Relaxed point defects in Mn3Co3Ga2 (Pmmm)

Each is one defect in a periodic cell, named by the atoms that it adds and removes. Nearby atoms may have rearranged, and its site needn't be the most stable one. Unless it was free, the lattice is the bulk crystal's, which may come from another functional.

One Mn vacancy (Co24Ga16Mn23, net moment 119 μB), relaxed in r2SCAN:
63
Lattice="0 7.0152 -7.5982 0 7.0152 7.5982 7.6631 -7.0152 0" pbc="T T T"
Mn 5.775 0 -5.681
Mn 1.888 7.015 -5.681
Ga 3.836 1.752 -5.646
Mn 1.909 3.496 -5.592
Mn 5.755 3.519 -5.592
Ga 3.827 5.264 -5.646
Co 5.755 -1.725 -3.822
Co 3.832 0 -3.799
Co 5.755 1.725 -3.822
Co 0 3.508 -3.799
Co 3.832 3.508 -3.799
Co 1.908 5.29 -3.822
Co 0 7.015 -3.848
Co 1.908 8.74 -3.822
Mn 5.745 0 -1.994
Ga 3.827 1.752 -1.952
Mn 1.909 3.519 -2.006
Mn 5.755 3.496 -2.006
Ga 0 5.275 -1.972
Ga 3.836 5.264 -1.952
Mn 1.918 7.015 -1.994
Ga 0 8.755 -1.972
Ga 0 1.747 -1.883
Ga 0 12.283 -1.883
Co 5.744 -5.209 0
Mn 3.832 -3.508 0
Co 5.747 -1.744 0
Mn 3.818 0 0
Co 5.747 1.744 0
Co 1.919 1.806 0
Mn 0 3.541 0
Mn 3.832 3.508 0
Co 5.744 5.209 0
Co 1.917 5.271 0
Mn 0 7.015 0
Mn 3.845 7.015 0
Co 1.917 8.759 0
Mn 0 10.489 0
Co 1.919 12.224 0
Ga 0 1.747 1.883
Ga 0 12.283 1.883
Mn 5.745 0 1.994
Ga 3.827 1.752 1.952
Mn 1.909 3.519 2.006
Mn 5.755 3.496 2.006
Ga 0 5.275 1.972
Ga 3.836 5.264 1.952
Mn 1.918 7.015 1.994
Ga 0 8.755 1.972
Co 5.755 -1.725 3.822
Co 3.832 0 3.799
Co 5.755 1.725 3.822
Co 0 3.508 3.799
Co 3.832 3.508 3.799
Co 1.908 5.29 3.822
Co 0 7.015 3.848
Co 1.908 8.74 3.822
Ga 3.836 1.752 5.646
Mn 1.909 3.496 5.592
Mn 5.755 3.519 5.592
Ga 3.827 5.264 5.646
Mn 5.775 0 5.681
Mn 1.888 7.015 5.681

One Co vacancy (Co23Ga16Mn24, net moment 121.7 μB), relaxed in r2SCAN:
63
Lattice="0 7.0152 -7.5982 0 7.0152 7.5982 7.6631 -7.0152 0" pbc="T T T"
Mn 0.014 7.018 -7.573
Ga 3.836 1.754 -5.662
Mn 5.73 -0.012 -5.618
Ga 7.618 1.754 -5.627
Mn 1.916 3.487 -5.624
Mn 5.73 3.519 -5.618
Ga 0.023 5.26 -5.647
Ga 3.809 5.26 -5.647
Mn 1.916 7.08 -5.488
Co 5.747 -1.754 -3.799
Co 3.83 0.01 -3.799
Co 7.595 -0.018 -3.799
Co 1.916 1.754 -3.799
Co 5.747 1.754 -3.799
Co 3.83 3.498 -3.799
Co 7.595 3.526 -3.799
Co 1.916 5.239 -3.799
Mn 1.916 7.08 -2.111
Mn 5.73 -0.012 -1.98
Ga 7.618 1.754 -1.971
Mn 1.916 3.487 -1.975
Mn 5.73 3.519 -1.98
Ga 0.023 5.26 -1.951
Ga 3.809 5.26 -1.951
Ga 3.836 1.754 -1.936
Co 1.916 8.769 -0.057
Co 5.747 -5.261 0
Co 1.916 -1.754 0
Co 5.747 -1.754 0
Mn 3.817 0.003 0.026
Co 5.747 1.754 0
Mn 0.014 3.505 0.026
Mn 3.817 3.505 0.026
Co 1.916 5.261 0
Co 5.747 5.261 0
Mn 0.014 7.018 -0.026
Mn 3.817 7.018 -0.026
Mn 0.014 10.52 -0.026
Co 1.916 1.754 0.057
Ga 7.659 1.754 1.936
Mn 5.765 -0.012 1.98
Ga 3.876 1.754 1.971
Mn 5.765 3.519 1.98
Ga 0.023 5.263 1.951
Ga 3.809 5.263 1.951
Mn 1.916 7.036 1.975
Mn 1.916 3.442 2.111
Co 5.747 -1.754 3.799
Co 3.9 -0.018 3.799
Co 5.748 1.754 3.799
Co 3.9 3.526 3.799
Co 1.916 5.283 3.799
Co 0.001 7.025 3.799
Co 0.001 10.513 3.799
Mn 1.916 3.442 5.488
Mn 5.765 -0.012 5.618
Ga 3.876 1.754 5.627
Mn 5.765 3.519 5.618
Ga 0.023 5.263 5.647
Ga 3.809 5.263 5.647
Mn 1.916 7.036 5.624
Ga 7.659 1.754 5.662
Mn 3.817 3.505 7.573

One Ga vacancy (Co24Ga15Mn24, net moment 124 μB), relaxed in r2SCAN:
63
Lattice="0 7.0152 -7.5982 0 7.0152 7.5982 7.6631 -7.0152 0" pbc="T T T"
Ga 0 5.366 -5.655
Mn 5.789 0.141 -5.627
Ga 3.787 1.754 -5.648
Mn 5.789 3.367 -5.627
Mn 1.9 3.539 -5.593
Ga 3.832 5.261 -5.637
Co 5.76 -1.677 -3.815
Co 3.822 3.507 -3.807
Co 0 3.553 -3.826
Co 5.76 5.185 -3.815
Co 1.903 5.338 -3.815
Co 0 7.159 -3.816
Co 0 10.379 -3.816
Co 5.729 1.754 -3.744
Co 1.934 8.769 -3.744
Mn 5.751 -0.006 -1.957
Mn 1.915 3.534 -2.026
Mn 5.751 3.513 -1.957
Ga 3.832 5.261 -1.965
Mn 1.912 7.01 -1.957
Ga 3.825 1.754 -1.95
Ga 0 5.263 -1.941
Ga 0 8.769 -1.878
Co 1.979 1.754 -0.078
Mn 3.817 -3.486 0.006
Co 5.761 -1.792 0.009
Co 1.902 -1.716 0.009
Mn 3.847 -0.021 0.006
Mn 0 0.178 0.029
Co 5.755 1.754 0.023
Mn 0 3.329 0.029
Mn 3.847 3.529 0.006
Co 1.902 5.223 0.009
Co 5.761 5.299 0.009
Mn 0 6.993 0.032
Mn 3.817 6.994 0.006
Co 1.908 8.769 0.023
Mn 0 10.545 0.032
Ga 0 5.157 1.944
Mn 5.763 -0.031 2.005
Mn 1.874 0.141 1.971
Ga 3.876 1.754 1.95
Mn 1.874 3.367 1.971
Mn 5.763 3.539 2.005
Ga 3.832 5.261 1.962
Mn 1.9 6.984 2.005
Ga 0 8.769 1.969
Co 3.841 0.001 3.791
Co 5.752 1.754 3.788
Co 3.841 3.507 3.791
Co 1.903 5.185 3.783
Co 0 6.97 3.772
Co 3.822 7.016 3.791
Co 1.911 8.769 3.788
Mn 5.748 -0.026 5.572
Ga 3.838 1.754 5.649
Mn 1.912 3.513 5.642
Mn 5.748 3.534 5.572
Ga 3.832 5.261 5.633
Mn 1.915 6.989 5.572
Ga 0 8.769 5.569
Ga 0 5.26 5.657
Co 5.684 1.754 7.52
